Relaxed point defects in Sr3InN3 (P63/m)

Each is one defect in a periodic cell, named by the atoms that it adds and removes. Nearby atoms may have rearranged, and its site needn't be the most stable one. Unless it was free, the lattice is the bulk crystal's, which may come from another functional.

One In vacancy (In11N36Sr36, net moment 2.8 μB), relaxed in r2SCAN:
83
Lattice="0 0 -10.882 0 -13.4957 0 -11.6877 6.7479 0" pbc="T T T"
N -1.174 -10.991 -9.514
N -0.687 -9.846 -9.503
Sr -3.174 -9.034 -9.517
N -5.678 -8.801 -9.517
N -9.001 -7.285 -9.516
Sr -6.381 -6.273 -9.516
Sr -2.294 -4.709 -9.516
Sr -10.085 -4.356 -9.517
N -4.744 -4.178 -9.517
Sr -6.885 -2.337 -9.516
In -3.913 -2.243 -9.517
N -1.797 -2.095 -9.516
N -9.266 -1.985 -9.518
N -5.043 -0.473 -9.516
Sr -10.099 0.308 -9.517
Sr -2.522 0.395 -9.515
Sr -6.162 1.87 -9.516
N -8.674 2.554 -9.517
Sr -10.858 4.388 -9.516
In -7.789 4.484 -9.517
Sr -9.287 -7.157 -6.868
Sr -9.398 -1.865 -6.887
In -3.896 -11.232 -6.848
Sr -0.827 -11.071 -6.759
N -3.001 -9.297 -6.808
Sr -5.549 -8.617 -6.787
N -6.613 -6.223 -6.798
N -2.112 -4.74 -6.818
N -9.926 -4.616 -6.821
In -7.8 -4.469 -6.805
In -0.011 -4.498 -6.844
Sr -4.726 -4.416 -6.785
Sr -1.624 -1.863 -6.783
Sr -5.347 -0.46 -6.776
N -10.533 0.487 -6.833
N -2.65 0.545 -6.78
N -6.007 2.073 -6.795
Sr -8.623 2.354 -6.811
N -10.809 4.166 -6.803
Sr -1.426 -7.238 -6.666
N -6.837 -2.59 -6.746
N -0.893 -10.9 -4.075
Sr -3.103 -9.121 -4.075
In -7.816 -8.978 -4.075
N -5.702 -8.795 -4.075
N -9.038 -7.251 -4.075
N -1.234 -7.275 -4.076
Sr -6.37 -6.267 -4.076
Sr -10.047 -4.854 -4.075
Sr -2.26 -4.82 -4.076
N -4.754 -4.19 -4.076
Sr -6.989 -2.336 -4.076
In -11.66 -2.246 -4.076
In -3.916 -2.248 -4.075
N -1.799 -2.064 -4.075
N -9.574 -2.031 -4.077
N -5.106 -0.499 -4.075
Sr -10.224 0.475 -4.076
Sr -2.462 0.473 -4.076
Sr -6.164 1.911 -4.076
N -8.689 2.58 -4.076
Sr -10.87 4.401 -4.075
Sr -1.425 -7.235 -1.488
Sr -0.827 -11.069 -1.391
Sr -5.548 -8.616 -1.363
N -6.614 -6.223 -1.353
Sr -4.726 -4.416 -1.366
N -6.836 -2.589 -1.405
Sr -1.624 -1.861 -1.367
Sr -5.348 -0.46 -1.375
N -2.646 0.549 -1.371
N -6.005 2.073 -1.356
In -3.896 -11.232 -1.302
N -2.999 -9.297 -1.339
Sr -9.287 -7.157 -1.283
N -2.111 -4.74 -1.333
N -9.926 -4.615 -1.329
In -7.8 -4.468 -1.346
In -0.011 -4.497 -1.307
Sr -9.397 -1.864 -1.265
N -10.532 0.488 -1.319
Sr -8.623 2.355 -1.34
N -10.808 4.167 -1.348
